Relaxed structures: FrNbF6

Films of FrNbF6 with (11-20) faces were cut to different thicknesses. Each has the bulk's composition, and bare surfaces. Indices refer to the conventional cell of the ordered crystal (R-3). The in-plane lattice was held at the bulk's, and all atoms relaxed.

FrNbF6 (R-3), relaxed in r2SCAN (VASP):
{"group": "R-3", "cell": {"a": 7.928, "c": 8.217}, "sites": [["F", "18f", 0.0444, 0.2134, 0.6362], ["Fr", "3a", 0, 0, 0], ["Nb", "3b", 0, 0, 0.5]]}

The (11-20) surface of FrNbF6 (R-3), 4.1 Å film, relaxed in PBEsol (our DFT code):
8
Lattice="5.4456 -0.0006 0 -1.2255 7.1505 0 0 0 15.9047" pbc="T T F"
F 3.711 0.939 6.627
F 0.508 6.212 6.626
Nb 2.723 0 7.952
F 1.456 1.432 7.954
Fr -0.613 3.575 7.952
F 2.764 5.718 7.951
F 3.712 0.938 9.278
F 0.509 6.211 9.278

The (11-20) surface of FrNbF6 (R-3), 4.1 Å film, relaxed in r2SCAN (VASP) (doubtful: this method may have relaxed the cell to another structure than the given one):
8
Lattice="5.3346 0.0293 0 -1.1612 7.0413 0 0 0 15.9047" pbc="T T F"
F 3.682 0.764 6.529
F 0.137 6.504 6.753
F 2.325 5.329 7.722
Nb 2.667 0.015 7.952
Fr -0.581 3.521 7.952
F 1.848 1.742 8.183
F 4.036 0.567 9.151
F 0.491 6.307 9.376

The (11-20) surface of FrNbF6 (R-3), 8.1 Å film, relaxed in PBEsol (our DFT code):
16
Lattice="5.4456 -0.0006 0 -1.2255 7.1505 0 0 0 19.9658" pbc="T T F"
F 0.39 6.388 6.515
F 3.971 0.691 6.59
Nb 2.725 0.008 7.827
F 1.819 1.688 7.752
F 2.41 5.483 7.951
Fr -0.599 3.579 8.126
F 3.828 0.689 9.248
F 0.258 6.561 9.168
F 1.005 2.885 10.718
F 3.349 4.164 10.798
Fr 4.207 7.146 11.84
F 1.197 5.242 12.014
Nb 2.108 3.566 12.139
F 3.014 1.887 12.214
F 0.862 2.883 13.376
F 3.218 4.337 13.451

The (11-20) surface of FrNbF6 (R-3), 8.1 Å film, relaxed in r2SCAN (VASP):
16
Lattice="5.3346 0.0293 0 -1.1612 7.0413 0 0 0 19.9658" pbc="T T F"
F 3.9 0.628 6.568
F 0.27 6.423 6.56
F 1.886 1.758 7.858
F 2.273 5.297 7.869
Nb 1.499 7.048 7.85
Fr 4.745 3.543 8.025
F 3.866 0.573 9.235
F 0.28 6.484 9.225
F 0.888 2.977 10.731
F 3.312 4.107 10.741
Fr 0.009 0.007 11.941
F 2.868 1.792 12.108
Nb 2.094 3.543 12.116
F 1.319 5.294 12.097
F 0.854 2.922 13.397
F 3.323 4.168 13.406

The (11-20) surface of FrNbF6 (R-3), 12.2 Å film, relaxed in PBEsol (our DFT code):
24
Lattice="5.4456 -0.0006 0 -1.2255 7.1505 0 0 0 24.0269" pbc="T T F"
F 0.502 6.344 6.538
F 4.069 0.632 6.752
F 1.844 1.693 7.687
Nb 2.72 0.012 7.922
Fr -0.603 3.58 8.028
F 2.38 5.484 8.17
F 0.136 6.622 9.16
F 3.718 0.743 9.386
F 1.088 2.897 10.555
F 3.543 4.026 10.84
F 1.386 5.314 11.75
Fr 0 0 12.013
Nb 2.11 3.575 12.013
F 2.834 1.835 12.277
F 0.677 3.124 13.187
F 3.132 4.253 13.472
F 0.502 6.407 14.641
F 4.084 0.528 14.867
F 1.84 1.666 15.857
Fr 4.823 3.57 15.999
Nb 1.5 7.138 16.105
F 2.376 5.456 16.34
F 0.152 6.518 17.275
F 3.718 0.806 17.489

The (11-20) surface of FrNbF6 (R-3), 12.2 Å film, relaxed in r2SCAN (VASP):
24
Lattice="5.3346 0.0293 0 -1.1612 7.0413 0 0 0 24.0269" pbc="T T F"
F 0.694 6.173 6.552
F 4.218 0.44 7.005
F 1.951 1.713 7.536
Nb 1.515 7.048 8.017
Fr -0.571 3.51 8.051
F 2.259 5.35 8.515
F -0.033 6.658 9.075
F 3.497 0.819 9.548
F 1.226 2.751 10.499
F 3.648 3.895 10.974
F 1.411 5.254 11.542
Fr 0 0 12.013
Nb 2.087 3.535 12.013
F 2.762 1.816 12.485
F 0.526 3.175 13.053
F 2.948 4.32 13.528
F 0.677 6.251 14.479
F 4.207 0.413 14.952
F 1.915 1.72 15.511
Nb 2.659 0.023 16.01
Fr 4.745 3.561 15.976
F 2.223 5.358 16.491
F -0.045 6.631 17.022
F 3.48 0.898 17.475
